Relaxed crystal structures

YbNi4Si (Cmmm), relaxed in r2SCAN:
{"group": "Cmmm", "cell": {"a": 5.012, "b": 8.109, "c": 3.885}, "sites": [["Yb", "2a", 0, 0, 0], ["Si", "2c", 0.5, 0, 0.5], ["Ni", "4i", 0, 0.3416, 0], ["Ni", "4f", 0.25, 0.25, 0.5]]}

YbNi4Si (Cmmm), relaxed in PBE:
{"group": "Cmmm", "cell": {"a": 5.08, "b": 8.209, "c": 3.917}, "sites": [["Yb", "2a", 0, 0, 0], ["Si", "2c", 0.5, 0, 0.5], ["Ni", "4i", 0, 0.3424, 0], ["Ni", "4f", 0.25, 0.25, 0.5]]}

LaNi3Pt2 (Cmmm), relaxed in r2SCAN:
{"group": "Cmmm", "cell": {"a": 5.411, "b": 8.687, "c": 4.047}, "sites": [["La", "2a", 0, 0, 0], ["Ni", "2c", 0.5, 0, 0.5], ["Ni", "4i", 0, 0.3488, 0], ["Pt", "4f", 0.25, 0.25, 0.5]]}

UCoNi2B2 (Cmmm), relaxed in r2SCAN:
{"group": "Cmmm", "cell": {"a": 5.13, "b": 9.082, "c": 2.829}, "sites": [["U", "2a", 0, 0, 0], ["Co", "2c", 0.5, 0, 0.5], ["B", "4i", 0, 0.3354, 0], ["Ni", "4f", 0.25, 0.25, 0.5]]}

YCoNi2B2 (Cmmm), relaxed in r2SCAN:
{"group": "Cmmm", "cell": {"a": 4.917, "b": 8.585, "c": 3.096}, "sites": [["Y", "2a", 0, 0, 0], ["Co", "2c", 0.5, 0, 0.5], ["B", "4i", 0, 0.3378, 0], ["Ni", "4f", 0.25, 0.25, 0.5]]}

YCoNi2B2 (Cmmm), relaxed in PBE:
{"group": "Cmmm", "cell": {"a": 4.948, "b": 8.634, "c": 3.121}, "sites": [["Y", "2a", 0, 0, 0], ["Co", "2c", 0.5, 0, 0.5], ["B", "4i", 0, 0.3383, 0], ["Ni", "4f", 0.25, 0.25, 0.5]]}

LaNi2Rh2Sn (Cmmm), relaxed in r2SCAN:
{"group": "Cmmm", "cell": {"a": 5.514, "b": 9.003, "c": 4.152}, "sites": [["La", "2a", 0, 0, 0], ["Sn", "2c", 0.5, 0, 0.5], ["Ni", "4i", 0, 0.3203, 0], ["Rh", "4f", 0.25, 0.25, 0.5]]}

LaNi2Rh2Ge (Cmmm), relaxed in r2SCAN:
{"group": "Cmmm", "cell": {"a": 5.517, "b": 8.469, "c": 4.062}, "sites": [["La", "2a", 0, 0, 0], ["Ge", "2c", 0.5, 0, 0.5], ["Ni", "4i", 0, 0.3413, 0], ["Rh", "4f", 0.25, 0.25, 0.5]]}

LaNi2Rh2Si (Cmmm), relaxed in r2SCAN:
{"group": "Cmmm", "cell": {"a": 5.558, "b": 8.254, "c": 4.017}, "sites": [["La", "2a", 0, 0, 0], ["Si", "2c", 0.5, 0, 0.5], ["Ni", "4i", 0, 0.3477, 0], ["Rh", "4f", 0.25, 0.25, 0.5]]}

CeNi4Ga (Cmmm), relaxed in r2SCAN:
{"group": "Cmmm", "cell": {"a": 5.003, "b": 8.267, "c": 4.051}, "sites": [["Ce", "2a", 0, 0, 0], ["Ga", "2c", 0.5, 0, 0.5], ["Ni", "4i", 0, 0.3269, 0], ["Ni", "4f", 0.25, 0.25, 0.5]]}

CeNi4Ga (Cmmm), relaxed in PBEsol:
{"group": "Cmmm", "cell": {"a": 4.967, "b": 8.24, "c": 4.028}, "sites": [["Ce", "2a", 0, 0, 0], ["Ga", "2c", 0.5, 0, 0.5], ["Ni", "4i", 0, 0.3272, 0], ["Ni", "4f", 0.25, 0.25, 0.5]]}
